Relaxed surfaces of KBi2 (P21/m)

Miller indices refer to the conventional cell with roughly a = 5.7 Å, b = 4.5 Å, c = 8.5 Å, beta = 99.9°. A slab's termination, or an adsorbate's site, needn't be the most stable one. Unless it was free, the lattice is the bulk crystal's, which may come from another functional.

A (10-2) slab (20 Bi and 10 K atoms), relaxed in r2SCAN+rVV10:
30
Lattice="4.5011 0 0 0 13.0592 0 0 0 31.9765" pbc="T T F"
K 3.376 9.342 7.359
Bi 3.376 5.713 8.095
Bi 3.376 0.262 8.602
K 1.125 3.026 9.096
Bi 1.125 11.403 9.255
Bi 1.125 7.332 9.36
Bi 3.376 9.608 11.504
Bi 3.376 1.141 11.598
K 3.376 5.169 11.655
Bi 1.125 7.828 12.474
K 1.125 11.9 13.007
Bi 1.125 2.675 13.066
Bi 3.376 4.667 15.129
Bi 3.376 10.046 15.161
K 3.376 0.948 15.66
K 1.125 7.363 16.317
Bi 1.125 3.644 16.848
Bi 1.125 11.325 16.816
Bi 3.376 5.637 18.91
K 3.376 9.471 18.97
Bi 3.376 0.483 19.502
K 1.125 3.143 20.322
Bi 1.125 7.171 20.379
Bi 1.125 11.763 20.473
Bi 3.376 0.979 22.617
Bi 3.376 9.967 22.722
K 3.376 5.285 22.88
Bi 1.125 8.049 23.374
Bi 1.125 2.599 23.881
K 1.125 12.029 24.618

A (10-2) slab (28 Bi and 14 K atoms), relaxed in r2SCAN+rVV10:
42
Lattice="4.5011 0 0 0 13.0592 0 0 0 39.3423" pbc="T T F"
K 3.376 8.903 7.23
Bi 3.376 5.277 7.922
Bi 3.376 12.846 8.351
K 1.125 2.559 8.848
Bi 1.125 10.971 9.122
Bi 1.125 6.882 9.214
Bi 3.376 0.537 11.362
K 3.376 4.686 11.447
Bi 3.376 9.111 11.39
Bi 1.125 7.317 12.326
Bi 1.125 2.174 12.678
K 1.125 11.361 12.948
Bi 3.376 4.377 14.94
K 3.376 0.742 15.336
Bi 3.376 9.874 15.317
K 1.125 7.18 16.253
Bi 1.125 3.501 16.706
Bi 1.125 11.29 16.859
Bi 3.376 5.64 18.852
Bi 3.376 0.526 19.055
K 3.376 9.413 19.067
K 1.125 3.139 20.275
Bi 1.125 12.026 20.287
Bi 1.125 6.912 20.49
Bi 3.376 1.262 22.483
Bi 3.376 9.051 22.637
K 3.376 5.372 23.089
Bi 1.125 2.678 24.026
K 1.125 11.81 24.007
Bi 1.125 8.175 24.402
K 3.376 1.191 26.395
Bi 3.376 10.378 26.664
Bi 3.376 5.235 27.017
K 1.125 7.866 27.895
Bi 1.125 3.441 27.952
Bi 1.125 12.016 27.98
Bi 3.376 5.67 30.128
Bi 3.376 1.581 30.22
K 3.376 9.993 30.494
Bi 1.125 12.765 30.991
Bi 1.125 7.275 31.421
K 1.125 3.649 32.112

A (111) slab (20 Bi and 10 K atoms), relaxed in r2SCAN+rVV10 with the first 6 atoms held:
30
Lattice="7.2984 0 0 1.621 9.4799 0 0 0 28.6513" pbc="T T F"
Bi 2.941 0.546 14.042
Bi 4.54 3.962 14.038
K 6.598 1.008 14.294
K 6.844 6.81 14.357
Bi 1.603 3.856 14.613
Bi 3.202 7.272 14.61
Bi 2.48 7.999 7.798
K 3.314 0.871 8.007
Bi 6.831 1.35 7.966
K 4.463 4.873 8.041
Bi 0.773 4.208 8.124
Bi 7.058 7.341 8.522
Bi 5.785 2.141 10.733
Bi 7.411 5.455 10.886
K 2.201 2.667 11.224
K 2.274 8.528 11.248
Bi 5.914 9.001 11.412
Bi 4.424 5.655 11.568
Bi 1.719 2.163 17.083
Bi 1.85 8.297 17.239
K 3.942 5.151 17.427
K 5.491 8.769 17.403
Bi 6.031 2.362 17.766
Bi 7.656 5.676 17.919
Bi 6.384 0.476 20.13
Bi 5.371 3.609 20.527
K 1.681 2.944 20.611
K 2.83 6.947 20.645
Bi 6.611 6.467 20.685
Bi 5.284 9.298 20.853

A (102) slab (20 Bi and 10 K atoms), relaxed in r2SCAN+rVV10 with the first 10 atoms held:
30
Lattice="4.5011 0 0 0 15.4266 0 0 0 29.8304" pbc="T T F"
Bi 1.125 11 12.257
Bi 3.376 1.81 12.697
Bi 1.125 7.841 14.015
Bi 3.376 14.077 14.455
K 1.125 3.946 14.704
K 3.376 10.531 15.127
Bi 1.125 0.4 15.375
Bi 3.376 6.636 15.815
Bi 1.125 12.667 17.133
Bi 3.376 3.476 17.573
Bi 1.125 13.578 7.867
K 1.125 10.001 8.112
Bi 3.376 4.889 8.272
K 3.376 1.108 8.678
Bi 1.125 6.53 9.292
Bi 3.376 12.582 9.67
Bi 1.125 3.064 10.942
Bi 3.376 9.421 11.032
K 1.125 14.627 11.611
K 3.376 5.781 12.039
K 1.125 8.696 17.791
K 3.376 15.276 18.219
Bi 1.125 5.056 18.799
Bi 3.376 11.413 18.888
Bi 1.125 1.895 20.16
Bi 3.376 7.947 20.538
K 1.125 13.369 21.152
Bi 1.125 9.588 21.558
K 3.376 4.476 21.718
Bi 3.376 0.898 21.963

A (110) slab (16 Bi and 8 K atoms), relaxed in r2SCAN+rVV10 with the first 10 atoms held:
24
Lattice="7.2984 0 0 -1.155 8.4203 0 0 0 28.2256" pbc="T T F"
Bi 0.426 7.057 11.365
Bi 1.764 3.772 12.065
Bi 6.126 3.887 12.638
Bi 0.165 0.602 13.338
K 3.822 1.125 13.4
K 1.292 6.153 14.825
Bi 4.949 6.676 14.888
Bi 6.287 3.391 15.587
Bi 3.35 3.506 16.161
Bi 4.688 0.221 16.86
K 0.172 6.736 7.6
Bi 3.653 7.458 7.585
Bi 4.671 4.895 8.639
Bi 2.076 3.53 9.036
K 6.638 1.586 9.745
Bi 3.237 0.732 9.83
K 4.06 6.635 11.462
K 1.054 0.643 16.764
Bi 1.877 6.546 18.396
K 5.775 5.692 18.481
Bi 3.038 3.748 19.19
Bi 0.443 2.383 19.587
K 4.942 0.542 20.625
Bi 0.306 8.24 20.641

A (112) slab (20 Bi and 10 K atoms), relaxed in r2SCAN+rVV10 with the first 12 atoms held:
30
Lattice="7.2984 0 0 -2.9015 11.5733 0 0 0 28.1768" pbc="T T F"
Bi -0.143 8.104 11.788
K -2.201 11.018 12.34
Bi 1.456 11.394 12.708
Bi 5.717 2.626 12.906
K 2.076 3.002 13.274
Bi 0.018 5.915 13.826
Bi 4.379 5.658 14.351
K 2.321 8.571 14.903
Bi -1.32 8.948 15.271
Bi 2.941 0.179 15.469
K 6.598 0.556 15.837
Bi 4.54 3.469 16.389
Bi 1.956 9.79 7.789
K -1.056 7.899 8.241
Bi 2.698 6.869 8.263
Bi 4.495 11.143 8.794
K 3.475 1.229 9.464
Bi -0.403 2.399 10.023
Bi 0.911 5.443 10.537
Bi 2.782 8.968 10.546
K 4.638 5.389 10.843
K -0.241 6.184 17.334
Bi 1.615 2.605 17.631
Bi 3.486 6.131 17.64
Bi 4.8 9.175 18.154
K 0.922 10.344 18.713
Bi -0.098 0.431 19.383
K 5.453 3.675 19.936
Bi 1.699 4.705 19.914
Bi 2.441 1.783 20.388

A (010) slab (12 Bi and 6 K atoms), relaxed in r2SCAN+rVV10 with the first 6 atoms held:
18
Lattice="5.7451 0 0 -1.4673 8.3715 0 0 0 26.8128" pbc="T T F"
Bi 2.855 1.083 12.281
Bi 1.155 4.274 12.281
K 4.286 6.762 12.281
K -0.008 1.609 14.532
Bi 3.123 4.097 14.532
Bi 1.423 7.289 14.532
Bi 3.044 0.33 7.449
K -0.908 5.929 7.65
Bi 2.447 3.215 7.74
K 0.161 1.357 9.652
Bi 1.648 7.258 10.054
Bi 3.47 3.681 10.503
Bi 0.807 4.69 16.31
Bi 2.63 1.114 16.759
K 4.117 7.015 17.161
Bi 1.831 5.156 19.073
K 5.186 2.442 19.163
Bi 1.234 8.041 19.364

A (11-1) slab (20 Bi and 10 K atoms), relaxed in r2SCAN+rVV10:
30
Lattice="7.2984 0 0 -3.9309 8.7774 0 0 0 31.9776" pbc="T T F"
K -2.514 6.359 8.288
Bi 2.612 3.491 8.687
Bi 1.1 7.29 8.69
K -0.723 1.875 9.223
Bi 2.819 0.575 9.47
Bi 2.171 5.482 10.88
Bi -0.764 4.863 11.404
Bi -2.406 8.413 12.108
K 1.155 8.288 12.381
K 3.736 2.938 12.756
Bi 0.188 2.282 13.097
Bi -1.123 5.737 14.265
Bi 3.238 6.268 14.497
K 2.416 0.369 15.631
Bi 6.125 0.821 15.558
K 1.077 3.891 16.347
Bi 4.666 3.439 16.419
Bi 3.623 6.77 17.48
Bi 0.685 7.3 17.712
Bi 3.305 1.978 18.881
K -0.243 1.322 19.222
K -1.593 4.749 19.597
Bi 1.968 4.624 19.87
Bi 0.326 8.175 20.573
Bi -2.609 7.556 21.098
Bi 0.674 3.685 22.507
K 4.216 2.385 22.755
Bi 0.881 0.769 23.29
Bi -1.538 5.747 23.288
K 2.076 6.678 23.689

A (212) slab (24 Bi and 12 K atoms), relaxed in r2SCAN+rVV10 with the first 14 atoms held:
36
Lattice="11.0499 0 0 3.7499 9.9993 0 0 0 26.9946" pbc="T T F"
K 13.576 9.441 11.377
Bi 9.984 9.286 11.699
Bi 8.566 6.661 11.957
K 4.974 6.505 12.278
Bi 12.093 6.314 12.673
Bi 2.707 3.685 12.942
K 9.826 3.494 13.337
Bi 6.234 3.339 13.658
Bi 4.816 0.714 13.917
K 1.224 0.558 14.238
Bi 8.343 0.368 14.633
Bi 13.757 7.737 14.901
K 9.826 7.546 15.296
Bi 6.234 7.391 15.617
Bi 13.627 9.058 7.896
Bi 10.509 1.947 8.144
Bi 5.502 8.514 8.215
K 9.539 8.872 8.218
Bi 5.467 5.59 8.579
Bi 8.383 5.44 9.174
K 12.795 5.419 9.291
Bi 8.268 2.551 9.956
K 4.786 2.54 10.309
Bi 1.124 1.995 10.813
Bi 6.642 9.499 10.988
Bi 4.639 4.816 15.756
K 12.176 4.636 16.202
Bi 8.24 4.494 16.513
Bi 9.782 1.755 17.087
K 5.797 1.623 17.187
Bi 1.811 1.557 17.532
K 12.591 8.549 18.272
Bi 5.649 8.695 18.267
Bi 9.884 5.991 18.635
Bi 8.605 8.625 19.082
K 6.424 5.525 19.363

A (100) slab (12 Bi and 6 K atoms), relaxed in r2SCAN+rVV10:
18
Lattice="4.5011 0 0 0 8.4991 0 0 0 31.9964" pbc="T T F"
K 1.125 6.177 8.021
Bi 3.376 3.356 8.909
Bi 1.125 0.784 9.89
Bi 3.376 7.299 10.632
Bi 1.125 3.873 10.862
K 3.376 1.697 12.858
K 1.125 6.834 13.398
Bi 3.376 4.501 15.053
Bi 1.125 1.559 15.83
Bi 3.376 7.932 16.167
Bi 1.125 4.99 16.943
K 3.376 2.657 18.598
K 1.125 7.794 19.138
Bi 3.376 5.618 21.134
Bi 1.125 2.192 21.364
Bi 3.376 0.208 22.106
Bi 1.125 6.135 23.088
K 3.376 3.314 23.976

A (100) slab (16 Bi and 8 K atoms), relaxed in r2SCAN+rVV10:
24
Lattice="4.5011 0 0 0 8.4991 0 0 0 37.6553" pbc="T T F"
K 1.125 6.183 8.045
Bi 3.376 3.351 8.901
Bi 1.125 0.781 9.902
Bi 3.376 7.313 10.667
Bi 1.125 3.862 10.856
K 3.376 1.73 12.888
K 1.125 6.762 13.418
Bi 3.376 4.499 15.213
Bi 1.125 1.489 15.812
Bi 3.376 7.866 16.163
Bi 1.125 5.033 17.114
K 3.376 2.497 18.527
K 1.125 7.986 19.128
Bi 3.376 5.449 20.541
Bi 1.125 2.617 21.493
Bi 3.376 0.494 21.844
Bi 1.125 5.983 22.442
K 3.376 3.721 24.237
K 1.125 0.254 24.768
Bi 3.376 6.62 26.799
Bi 1.125 3.17 26.988
Bi 3.376 1.203 27.753
Bi 1.125 7.132 28.754
K 3.376 4.3 29.611

A (121) slab (24 Bi and 12 K atoms), relaxed in r2SCAN+rVV10 with the first 14 atoms held:
36
Lattice="11.0499 0 0 -3.5501 9.8 0 0 0 27.3533" pbc="T T F"
K 4.974 3.455 11.577
Bi 1.043 3.066 11.778
Bi 6.457 6.734 12.415
K 2.526 6.345 12.616
Bi -1.066 6.028 12.78
Bi 1.266 9.706 13.412
K -2.326 9.389 13.576
Bi 4.793 8.999 13.777
Bi 2.707 2.868 14.414
K 9.826 2.478 14.616
Bi 6.234 2.161 14.779
Bi 8.566 5.84 15.411
K 4.974 5.523 15.575
Bi 1.043 5.133 15.777
Bi 0.821 1.323 7.966
K 3.238 3.958 8.172
Bi 6.991 4.519 8.805
Bi -0.554 3.777 8.889
K -1.784 7.278 9.267
Bi 2.126 7.251 9.329
Bi 5.231 6.955 9.588
Bi 2.535 0.754 10.43
Bi 5.823 0.153 10.481
K 9.545 0.409 10.517
Bi 8.529 3.723 11.303
Bi 6.404 9.103 16.484
K 2.412 8.444 16.55
Bi -1.316 7.862 17.263
K 1.814 1.766 17.724
Bi 5.624 1.941 17.713
Bi 8.495 1.252 18.349
Bi 2.508 5.382 18.519
K -1.278 4.567 18.683
Bi 7.141 7.234 18.736
Bi 5.349 4.598 19.134
K 4.019 8.192 20.237

A (112) slab (20 Bi and 10 K atoms), relaxed in r2SCAN+rVV10 with the first 10 atoms held:
30
Lattice="7.2984 0 0 -2.9015 11.5733 0 0 0 27.8491" pbc="T T F"
K 2.076 3.002 11.829
Bi 0.018 5.915 12.38
Bi 4.379 5.658 12.906
K 2.321 8.571 13.458
Bi -1.32 8.948 13.826
Bi 2.941 0.179 14.024
K 6.598 0.556 14.392
Bi 4.54 3.469 14.943
Bi 1.603 3.211 15.469
K -0.455 6.125 16.021
Bi 1.228 4.38 8.023
K 3.508 1.638 8.114
K 4.896 5.138 8.545
Bi 2.131 10.283 8.699
Bi -0.077 1.846 8.951
Bi 0.444 6.889 9.546
Bi 3.175 7.89 10.025
K -1.553 10.305 10.46
Bi 5.707 2.847 11.427
Bi 1.924 11.484 11.471
Bi 3.212 6.28 16.422
Bi 4.094 9.216 16.378
K 0.273 10.395 17.389
Bi 5.744 1.237 17.825
Bi 1.177 2.238 18.303
Bi 1.698 7.281 18.898
Bi 3.887 10.417 19.15
K 4.023 3.989 19.304
K 5.411 7.489 19.735
Bi 0.393 4.746 19.826
